Relaxed surfaces of YCo3Ni2 (P6/mmm)

Miller indices refer to the conventional cell with roughly a = 4.9 Å, c = 4.0 Å. A slab's termination, or an adsorbate's site, needn't be the most stable one. Unless it was free, the lattice is the bulk crystal's, which may come from another functional.

A (0001) slab with CoY3 beyond the crystal's formula (Co16Ni10Y8, net moment 26.1 μB), relaxed in r2SCAN:
34
Lattice="4.8625 0 0 0 8.4221 0 0 0 27.2862" pbc="T T F"
Y 0 0.001 8.073
Y 2.431 4.212 8.157
Co 2.431 0 9.592
Co 1.22 2.08 9.612
Co 3.642 2.08 9.612
Co 1.22 6.343 9.612
Co 3.643 6.343 9.612
Ni 0 4.211 9.663
Y 0 0 11.564
Ni 0 2.773 11.624
Y 2.431 4.211 11.648
Ni 0 5.649 11.625
Ni 2.431 1.413 11.67
Ni 2.431 7.009 11.67
Co 2.431 0 13.643
Co 1.203 2.118 13.643
Co 3.66 2.118 13.643
Co 0 4.211 13.643
Co 1.203 6.304 13.643
Co 3.66 6.304 13.643
Ni 2.431 1.413 15.616
Y 2.431 4.211 15.638
Ni 2.431 7.009 15.616
Y 0 0 15.722
Ni 0 2.773 15.662
Ni 0 5.649 15.662
Ni 0 4.211 17.623
Co 2.431 0 17.694
Co 1.22 2.079 17.675
Co 3.643 2.079 17.675
Co 1.22 6.342 17.675
Co 3.642 6.342 17.675
Y 2.431 4.21 19.13
Y 0 8.421 19.213

A (0001) slab with Co3Y2 beyond the crystal's formula (Co9Ni4Y4, net moment 14.2 μB), relaxed in r2SCAN:
17
Lattice="4.8625 0 0 -2.4312 4.211 0 0 0 27.2862" pbc="T T F"
Y 0 0 8.086
Co 2.431 0 9.604
Co -1.216 2.106 9.604
Co 1.216 2.106 9.604
Y 0 0 11.555
Ni 2.431 1.404 11.668
Ni 0 2.807 11.668
Co 2.431 0 13.643
Co -1.216 2.106 13.643
Co 1.216 2.106 13.643
Ni 2.431 1.404 15.618
Ni 0 2.807 15.618
Y 0 0 15.731
Co 2.431 0 17.682
Co -1.216 2.106 17.682
Co 1.216 2.106 17.682
Y 0 0 19.2

A (0001) slab with Y3 beyond the crystal's formula (Co9Ni6Y6, net moment 14.3 μB), relaxed in r2SCAN:
21
Lattice="4.8625 0 0 -2.4312 4.211 0 0 0 27.2862" pbc="T T F"
Y 2.431 1.404 6.639
Ni 0 2.807 7.508
Y 0 0 8.173
Co 2.431 0.007 9.606
Co 1.221 2.102 9.606
Co 3.641 2.102 9.606
Ni 0 2.807 11.643
Y 0 0 11.654
Ni 2.431 1.404 11.654
Co 2.431 0 13.643
Co -1.216 2.106 13.643
Co 1.216 2.106 13.643
Y 0 0 15.633
Ni 2.431 1.404 15.643
Ni 0 2.807 15.632
Co -1.21 2.109 17.681
Co 1.21 2.109 17.681
Co 0 4.204 17.681
Y 0 0 19.113
Ni 2.431 1.404 19.779
Y 0 2.807 20.648

A (0001) slab with Co2Ni8Y4 beyond the crystal's formula (Co14Ni16Y8, net moment 27.8 μB), relaxed in r2SCAN:
38
Lattice="4.8625 0 0 0 8.4221 0 0 0 27.2862" pbc="T T F"
Ni 4.823 5.905 7.684
Ni 2.391 6.811 7.716
Y 2.36 4.088 7.978
Y 4.855 0.197 8.057
Ni 2.43 0.03 9.625
Co 4.794 4.182 9.592
Co 1.166 6.295 9.647
Co 3.623 6.304 9.647
Ni 1.196 2.143 9.688
Co 3.599 2.171 9.66
Ni 2.428 1.408 11.621
Y 2.418 4.208 11.627
Ni 2.415 7.008 11.617
Y 4.853 0.023 11.663
Ni 4.843 2.836 11.661
Ni 4.854 5.626 11.66
Co 2.431 0 13.643
Co 3.638 2.099 13.639
Co 0 4.211 13.643
Co 1.225 6.323 13.647
Co 3.63 6.333 13.635
Co 1.233 2.089 13.652
Ni 0.008 2.796 15.627
Ni 0.019 5.586 15.625
Y 0.009 8.399 15.623
Ni 2.447 1.414 15.669
Y 2.445 4.214 15.66
Ni 2.435 7.014 15.665
Co 1.24 2.118 17.639
Co 3.697 2.127 17.639
Co 1.263 6.251 17.626
Ni 3.667 6.279 17.598
Co 0.068 4.24 17.694
Ni 2.432 8.392 17.661
Y 0.008 8.225 19.23
Y 2.502 4.334 19.308
Ni 2.472 1.612 19.57
Ni 0.039 2.517 19.602
